Relaxed structures: Cs2NiH4

In Cs2NiH4, every Ni atom was replaced by Fe, Co or Cu. Each began in the structure of Cs2NiH4, and the atoms and the lattice relaxed within its symmetry.

Cs2NiH4 (I4/mmm), relaxed in PBEsol (VASP):
{"group": "I4/mmm", "cell": {"a": 6.095, "c": 8.295}, "sites": [["Cs", "4d", 0, 0.5, 0.25], ["H", "8h", 0.1771, 0.1771, 0], ["Ni", "2a", 0, 0, 0]]}
